Relaxed structures: P21/c La2Si2O7(011) on Pm-3m LaAlO3(110)

1 cell of La2Si2O7(011) on 4 of LaAlO3(110), with [100] along [1-10]; the film is strained by −1.6% and −4.3% in the plane and +2.6% along its normal. The learned potential PET-MAD placed the film on the substrate, for up to three pairs of terminations. DFT then relaxed up to 6 Å on each side of the interface, with the rest of the substrate held and the rest of the film rigid, and the same atoms of each slab alone.

The strained slab of P21/c La2Si2O7(011) alone (24 La, 84 O and 24 Si atoms), relaxed in r2SCAN+rVV10:
132
Lattice="0 5.3384 0 -15.0994 0 0 0 0 35.84" pbc="T T F"
La -12.715 3.782 6.996
O -14.382 2.254 7.195
La -7.151 3.896 7.168
O -6.683 0.889 7.409
O -14.654 4.952 7.395
O -11.563 0.245 7.657
O -5.259 3.518 7.983
Si -14.616 1.017 8.222
La -1.447 3.588 8.339
O -8.449 2.477 8.5
O -11.624 2.715 8.649
O -8.566 5.096 8.605
Si -7.643 1.089 8.7
O -0.914 1.288 8.95
Si -11.845 1.129 8.998
O -3.266 4.905 9.05
O -13.435 0.919 9.343
Si -4.289 3.667 9.256
O -3.29 2.406 9.387
La -9.84 3.75 10.041
O -7.013 1.082 10.237
O -10.989 0.69 10.283
O -1.033 4.048 10.469
O -5.183 3.796 10.618
La -2.276 0.963 10.964
O -13.83 3.54 11.53
Si -7.844 1.094 11.646
O -8.913 2.311 11.683
Si -0.315 3.721 11.87
O -8.723 5.078 11.897
O -11.225 3.44 11.964
Si -4.613 3.725 12.125
O -3.801 2.374 12.54
O -3.574 4.944 12.477
O -0.89 2.379 12.574
Si -12.666 3.571 12.635
La -10.834 0.98 12.672
O -0.655 4.958 12.858
O -7.045 1.376 13.02
O -5.799 3.998 13.16
O -12.68 4.9 13.534
O -12.751 2.349 13.706
La -8 3.621 13.858
La -5.127 0.918 14.086
La -2.342 3.667 14.288
La -14.566 0.969 14.516
O -9.812 2.246 14.67
O -9.884 5.033 14.832
O -1.669 0.601 15.211
O -0.421 3.221 15.351
O -6.814 4.972 15.514
La -11.73 3.616 15.704
Si -9.886 1.026 15.761
O -6.595 2.209 15.779
O -3.668 2.217 15.836
O -3.877 4.983 15.917
Si -2.853 0.872 16.258
O -13.807 4.877 16.403
Si -7.124 0.866 16.517
O -11.269 1.252 16.529
Si -14.681 3.539 16.68
O -13.662 2.291 16.769
O -8.703 1.02 16.857
La -5.269 3.622 17.354
O -2.365 0.865 17.804
O -6.326 0.543 17.874
O -0.463 3.698 18.041
O -11.604 4.025 17.971
La -12.663 0.939 18.489
O -9.23 3.533 18.99
O -4.268 2.273 19.075
Si -3.248 1.025 19.163
O -6.662 3.308 19.309
Si -10.809 3.696 19.329
O -4.12 5.026 19.442
Si -15.076 3.69 19.587
O -14.05 4.916 19.928
O -14.263 2.345 20.011
La -6.197 0.952 20.144
O -11.342 2.354 20.063
Si -8.043 3.537 20.082
O -11.117 4.93 20.33
O -2.408 1.347 20.492
O -1.162 3.969 20.632
O -8.043 4.872 21.006
O -8.114 2.321 21.178
La -3.362 3.593 21.329
La -0.49 0.89 21.558
La -12.804 3.639 21.76
La -9.929 0.941 21.988
O -5.175 2.217 22.142
O -5.247 5.004 22.303
O -12.131 0.573 22.683
O -10.884 3.193 22.823
O -2.177 4.944 22.986
Si -5.249 0.998 23.233
La -7.093 3.588 23.176
O -14.13 2.189 23.308
O -1.958 2.181 23.251
O -14.339 4.954 23.389
Si -13.312 0.844 23.723
O -6.684 1.13 23.905
O -9.205 4.826 23.934
Si -2.501 0.843 23.979
O -9.022 2.251 24.165
Si -10.082 3.473 24.196
O -4.082 1.013 24.323
La -0.539 3.6 24.903
O -12.737 0.782 25.22
O -1.772 0.541 25.378
O -6.944 3.884 25.534
O -10.907 3.504 25.602
La -8.091 0.809 25.827
O -4.492 3.598 26.432
O -14.625 2.159 26.475
Si -13.625 0.892 26.584
Si -6.078 3.452 26.811
O -14.652 4.995 26.776
O -1.922 3.276 26.886
Si -10.286 3.471 27.145
O -6.328 1.881 27.201
O -9.523 2.059 27.334
O -9.341 4.789 27.253
La -1.362 0.991 27.519
Si -3.334 3.563 27.581
O -12.633 1.022 27.836
O -6.334 4.378 28.123
O -3.319 5 28.344
O -11.243 3.695 28.43
O -3.59 2.362 28.643
La -10.776 0.64 28.714
La -5.23 0.824 28.869
